Relaxed structures: CoSi on Ga2AsSb(001)

The contact is strained to fit the semiconductor's face, in one or more orientations, and the learned potential PET-MAD chose the terminations. DFT then relaxed each cell, with the semiconductor's middle held.

A periodic cell with two interfaces (As24Co76Ga51Sb25Si71), relaxed in r2SCAN:
247
Lattice="8.3514 0 0 0 12.5271 0 0.0534 -0.0377 38.7069" pbc="T T T"
Ga 2.088 2.088 0
Ga 6.264 2.088 0
Ga 2.088 6.264 0
Ga 6.264 6.264 0
Ga 2.088 10.439 0
Ga 6.264 10.439 0
Sb 4.176 2.088 1.579
Sb 8.351 2.088 1.579
Sb 4.176 6.264 1.579
Sb 8.351 6.264 1.579
Sb 4.176 10.439 1.579
Sb 8.351 10.439 1.579
Ga 4.176 0 3.158
Ga 8.351 0 3.158
Ga 4.176 4.176 3.158
Ga 8.351 4.176 3.158
Ga 4.176 8.351 3.158
Ga 8.351 8.351 3.158
As 2.088 0 4.531
As 6.264 0 4.531
As 2.088 4.176 4.531
As 6.264 4.176 4.531
As 2.088 8.351 4.531
As 6.264 8.351 4.531
Ga 6.228 6.249 5.839
Ga 2.067 6.25 5.846
Ga 2.082 2.117 5.921
Ga 2.108 10.454 5.944
Ga 6.223 10.464 5.946
Ga 6.267 2.08 6.026
Sb 8.318 6.236 7.378
Sb 4.147 6.274 7.398
Sb 8.342 10.485 7.516
Sb 4.098 2.09 7.604
Sb 4.156 10.595 7.605
Sb 0.119 2.036 7.743
Ga 4.17 8.349 8.959
Ga 8.353 8.295 8.957
Ga 0.19 4.329 9.138
Ga 4.353 4.312 9.111
Ga 0.124 12.225 9.559
Ga 3.992 12.489 9.588
Sb 6.169 1.514 10.097
Ga 1.988 1.692 10.18
As 2.07 7.87 10.254
As 6.24 7.902 10.256
As 2.304 4.247 10.712
As 6.486 4.332 10.703
As 2.367 10.447 10.81
As 6.527 10.465 10.823
Co 0.267 4.795 11.613
Co 4.441 4.79 11.607
Co 0.328 11.115 11.678
Co 4.495 11.102 11.696
Co 2.475 0.129 11.823
Co 2.4 6.362 11.89
Co 6.572 6.385 11.889
Co 6.651 0.086 11.986
Co 1.546 2.598 12.412
Co 5.731 2.574 12.407
Si 0.27 6.95 12.448
Si 4.442 6.948 12.444
Co 1.545 8.807 12.445
Si 0.336 0.722 12.485
Si 4.495 0.705 12.508
Co 5.719 8.816 12.457
Si 3.661 3.224 13.011
Si 7.832 3.227 13.008
Si 3.662 9.504 13.032
Si 7.841 9.508 13.026
Si 1.566 4.809 13.472
Si 5.74 4.811 13.466
Si 1.613 11.088 13.488
Si 5.772 11.075 13.517
Si 2.4 1.116 14.016
Co 7.797 5.474 14.05
Si 2.388 7.37 14.041
Si 6.566 7.373 14.047
Si 6.58 1.113 14.06
Co 3.625 5.474 14.053
Co 3.644 11.756 14.108
Co 7.84 11.753 14.099
Co 0.361 1.705 14.718
Co 4.527 1.703 14.72
Co 0.347 7.968 14.72
Co 4.52 7.97 14.716
Co 2.423 3.261 14.944
Co 6.596 3.257 14.938
Co 2.428 9.527 14.96
Co 6.605 9.521 14.963
Si 0.29 3.849 15.621
Si 4.467 3.849 15.624
Co 1.557 5.733 15.623
Co 5.731 5.735 15.624
Si 0.302 10.116 15.638
Si 4.476 10.117 15.644
Co 1.566 12.003 15.648
Co 5.747 12.004 15.658
Si 3.691 0.148 16.242
Si 7.871 0.149 16.244
Si 3.684 6.41 16.213
Si 7.859 6.408 16.213
Si 1.602 1.695 16.616
Si 5.773 1.693 16.622
Si 1.595 7.964 16.61
Si 5.77 7.963 16.611
Co 3.652 2.356 17.204
Co 7.827 2.357 17.2
Si 2.387 4.245 17.186
Si 6.562 4.245 17.187
Co 3.649 8.627 17.201
Co 7.825 8.627 17.201
Si 2.388 10.515 17.212
Si 6.565 10.514 17.216
Co 0.333 4.835 17.846
Co 4.51 4.836 17.849
Co 0.337 11.103 17.881
Co 4.511 11.102 17.883
Co 2.423 0.144 18.139
Co 6.6 0.143 18.14
Co 2.422 6.407 18.103
Co 6.598 6.409 18.104
Si 0.299 0.728 18.809
Si 4.475 0.727 18.811
Co 1.563 2.618 18.77
Co 5.741 2.619 18.775
Si 0.3 6.997 18.774
Si 4.476 6.999 18.771
Co 1.561 8.891 18.778
Co 5.738 8.892 18.778
Si 3.689 3.28 19.359
Si 7.865 3.281 19.362
Si 3.682 9.553 19.379
Si 7.858 9.553 19.381
Si 1.599 4.833 19.74
Si 5.778 4.833 19.744
Si 1.589 11.105 19.788
Si 5.765 11.104 19.791
Co 3.653 5.498 20.323
Co 7.827 5.499 20.334
Si 2.388 7.397 20.325
Si 6.563 7.393 20.33
Si 2.387 1.121 20.354
Si 6.562 1.121 20.358
Co 3.643 11.765 20.402
Co 7.817 11.766 20.4
Co 0.337 1.696 21.019
Co 4.517 1.697 21.023
Co 0.33 7.981 20.996
Co 4.512 7.985 20.995
Co 2.434 3.275 21.24
Co 6.611 3.275 21.248
Co 2.425 9.557 21.277
Co 6.603 9.552 21.283
Si 0.312 3.861 21.922
Si 4.485 3.87 21.904
Co 1.57 5.76 21.88
Co 5.746 5.759 21.905
Si 0.299 10.142 21.962
Si 4.479 10.142 21.957
Co 1.563 12.014 21.988
Co 5.739 12.013 21.996
Si 3.684 6.412 22.46
Si 7.857 6.401 22.491
Si 3.651 0.132 22.604
Si 7.832 0.138 22.6
Si 1.616 1.674 22.892
Si 5.798 1.684 22.914
Si 1.601 7.994 22.874
Si 5.783 7.977 22.887
Co 3.655 2.356 23.409
Co 7.825 2.354 23.464
Si 2.381 4.283 23.521
Si 6.575 4.264 23.498
Co 7.825 8.645 23.478
Co 3.654 8.656 23.469
Si 2.403 10.557 23.596
Si 6.575 10.552 23.6
Co 0.335 4.862 24.055
Co 4.498 4.861 24.099
Co 0.341 11.103 24.216
Co 4.518 11.103 24.233
Co 2.43 6.452 24.323
Co 6.595 6.416 24.413
Co 6.608 0.137 24.731
Co 2.429 0.093 24.809
Si 0.312 6.937 24.923
Si 4.455 6.988 24.92
Si 0.317 0.763 24.996
Si 4.473 0.769 24.993
Co 1.587 2.603 24.953
Co 5.671 2.636 25.027
Co 1.556 8.819 25.127
Co 5.724 8.83 25.151
Si 3.6 3.354 25.532
Si 3.661 9.483 25.637
Si 7.859 9.485 25.624
Ga 7.936 3.437 25.793
Ga 5.786 4.769 26.188
Ga 1.719 10.998 26.502
Ga 5.933 11.017 26.503
Ga 2.275 6.985 26.69
Ga 6.52 7.224 26.799
Ga 6.433 1.38 26.911
Ga 2.289 1.508 26.931
Sb 0.193 6.344 28.342
Sb 4.326 6.253 28.309
Sb 4.057 10.51 28.396
Sb 8.232 10.532 28.417
Sb 0.166 1.948 28.517
Sb 4.356 1.88 28.557
Ga 4.243 4.135 29.975
Ga 0.069 4.191 29.952
Ga 0.148 8.39 29.986
Ga 4.312 8.378 29.961
Ga 4.141 12.43 30.201
Ga 8.318 12.474 30.175
As 2.149 4.154 31.374
As 6.334 4.156 31.37
As 2.213 8.337 31.392
As 6.38 8.334 31.372
As 2.068 12.467 31.519
As 6.254 12.461 31.52
Ga 2.138 2.074 32.8
Ga 6.314 2.073 32.798
Ga 2.148 6.243 32.776
Ga 6.322 6.245 32.771
Ga 2.144 10.371 32.826
Ga 6.318 10.364 32.822
Sb 0.053 2.05 34.381
Sb 4.229 2.05 34.381
Sb 0.053 6.226 34.381
Sb 4.229 6.226 34.381
Sb 0.053 10.402 34.381
Sb 4.229 10.402 34.381
Ga 0.053 4.138 35.959
Ga 4.229 4.138 35.959
Ga 0.053 8.314 35.959
Ga 4.229 8.314 35.959
Ga 0.053 12.489 35.959
Ga 4.229 12.489 35.959
As 2.141 4.138 37.333
As 6.317 4.138 37.333
As 2.141 8.314 37.333
As 6.317 8.314 37.333
As 2.141 12.489 37.333
As 6.317 12.489 37.333

A periodic cell with two interfaces (As16Co56Ga32Sb20Si56), relaxed in r2SCAN:
180
Lattice="8.3514 0 0 0 8.3514 0 -2.0027 -0.9787 42.6878" pbc="T T T"
Ga 2.088 2.088 0
Ga 6.264 2.088 0
Ga 2.088 6.264 0
Ga 6.264 6.264 0
Sb 0 2.088 1.579
Sb 4.176 2.088 1.579
Sb 0 6.264 1.579
Sb 4.176 6.264 1.579
Ga 0 0 3.158
Ga 4.176 0 3.158
Ga 0 4.176 3.158
Ga 4.176 4.176 3.158
As 2.088 0 4.531
As 6.264 0 4.531
As 2.088 4.176 4.531
As 6.264 4.176 4.531
Ga 2.089 2.087 5.915
Ga 6.265 2.087 5.915
Ga 2.089 6.262 5.915
Ga 6.265 6.262 5.915
Sb 0.001 2.078 7.499
Sb 4.176 2.078 7.499
Sb 0.001 6.254 7.499
Sb 4.176 6.254 7.499
Ga 0.002 -0.012 9.083
Ga 4.178 -0.012 9.083
Ga 0.002 4.164 9.082
Ga 4.178 4.164 9.082
As 2.088 -0.006 10.471
As 6.264 -0.006 10.471
As 2.088 4.17 10.47
As 6.264 4.17 10.471
Ga 2.067 2.087 11.849
Ga 6.243 2.087 11.85
Ga 2.067 6.263 11.849
Ga 6.243 6.263 11.85
Sb -0.022 1.987 13.457
Sb 4.154 1.987 13.457
Sb -0.022 6.162 13.457
Sb 4.154 6.162 13.457
Co 0.119 -0.048 15.187
Co 4.295 -0.048 15.187
Co 0.119 4.128 15.187
Co 4.295 4.128 15.187
Si 2.215 3.317 15.402
Si 6.39 3.317 15.402
Si 2.215 7.493 15.402
Si 6.39 7.493 15.402
Si 0.198 2.008 16.203
Si 4.374 2.008 16.203
Si 0.198 6.184 16.203
Si 4.374 6.184 16.203
Co 2.237 1.192 16.339
Co 6.413 1.192 16.339
Co 2.237 5.367 16.339
Co 6.413 5.367 16.339
Co 3.131 3.273 17.599
Co 7.306 3.273 17.599
Co 3.131 7.449 17.599
Co 7.307 7.449 17.599
Si 0.991 -0.067 17.677
Si 5.167 -0.067 17.677
Si 0.991 4.109 17.677
Si 5.167 4.109 17.677
Si 3.085 1.212 18.526
Si 7.26 1.212 18.526
Si 3.085 5.388 18.526
Si 7.26 5.388 18.526
Co 1.028 2.056 18.593
Co 5.204 2.056 18.593
Co 1.028 6.232 18.593
Co 5.204 6.232 18.593
Co 0.172 -0.04 19.913
Co 4.348 -0.04 19.913
Co 0.172 4.135 19.913
Co 4.348 4.135 19.913
Si 2.298 3.295 19.971
Si 6.474 3.295 19.971
Si 2.299 7.471 19.971
Si 6.474 7.471 19.971
Si 0.212 2.02 20.818
Si 4.387 2.02 20.818
Si 0.211 6.195 20.818
Si 4.387 6.195 20.818
Co 2.263 1.178 20.873
Co 6.438 1.178 20.873
Co 2.263 5.354 20.873
Co 6.438 5.354 20.873
Co 3.12 3.266 22.2
Co 7.296 3.266 22.2
Co 3.12 7.442 22.2
Co 7.295 7.442 22.2
Si 0.994 -0.067 22.259
Si 5.17 -0.067 22.259
Si 0.994 4.109 22.259
Si 5.17 4.109 22.259
Si 3.08 1.205 23.11
Si 7.256 1.205 23.108
Si 3.081 5.381 23.108
Si 7.256 5.381 23.11
Co 1.031 2.049 23.163
Co 5.207 2.049 23.163
Co 1.031 6.224 23.163
Co 5.206 6.224 23.163
Co 0.173 -0.042 24.489
Co 4.349 -0.041 24.49
Co 0.173 4.134 24.49
Co 4.349 4.134 24.489
Si 2.297 3.293 24.551
Si 6.473 3.294 24.551
Si 2.298 7.47 24.551
Si 6.473 7.468 24.551
Si 0.21 2.018 25.396
Si 4.385 2.017 25.395
Si 0.209 6.193 25.395
Si 4.385 6.193 25.396
Co 2.259 1.175 25.457
Co 6.433 1.177 25.454
Co 2.257 5.353 25.454
Co 6.434 5.351 25.457
Si 0.998 -0.076 26.85
Si 5.168 -0.067 26.849
Co 3.124 3.249 26.775
Co -1.055 3.252 26.783
Si 0.993 4.109 26.849
Si 5.174 4.1 26.85
Co -1.052 7.425 26.775
Co 3.12 7.428 26.783
Si -1.118 1.206 27.692
Si 3.061 1.214 27.715
Si -1.115 5.39 27.715
Si 3.057 5.381 27.692
Co 5.205 2.047 27.791
Co 1.029 2.056 27.761
Co 1.03 6.222 27.791
Co 5.205 6.231 27.761
Co 0.126 -0.057 29.008
Co 4.306 -0.055 29.033
Co 0.13 4.121 29.033
Co 4.301 4.119 29.008
Si 2.258 3.309 29.273
Si 6.411 3.315 29.281
Si 2.235 7.49 29.281
Si 6.434 7.485 29.273
Si 0.093 2.023 29.902
Si 4.269 6.199 29.902
Co 2.144 1.219 30.037
Co 6.353 1.219 30.047
Si 4.269 1.996 30.012
Co 2.177 5.395 30.047
Co 6.319 5.395 30.037
Si 0.093 6.172 30.012
Sb 1.581 1.107 32.445
Sb 5.757 5.283 32.445
Sb -1.424 1.102 32.454
Sb 2.752 5.278 32.454
Ga 2.154 3.171 34.004
Ga 6.352 3.172 34
Ga 2.177 7.348 34
Ga 6.33 7.347 34.004
As 4.256 3.154 35.391
As 0.078 3.28 35.408
As 0.08 7.33 35.391
As 4.254 7.455 35.409
Ga 0.085 1.123 36.744
Ga 4.26 5.299 36.744
Ga 4.26 1.129 36.813
Ga 0.084 5.304 36.813
Sb 2.173 1.109 38.361
Sb 6.349 1.109 38.361
Sb 2.173 5.285 38.361
Sb 6.349 5.285 38.361
Ga 2.173 3.197 39.94
Ga 6.349 3.197 39.94
Ga 2.173 7.373 39.94
Ga 6.349 7.373 39.94
As 0.085 3.197 41.314
As 4.261 3.197 41.314
As 0.085 7.373 41.314
As 4.261 7.373 41.314
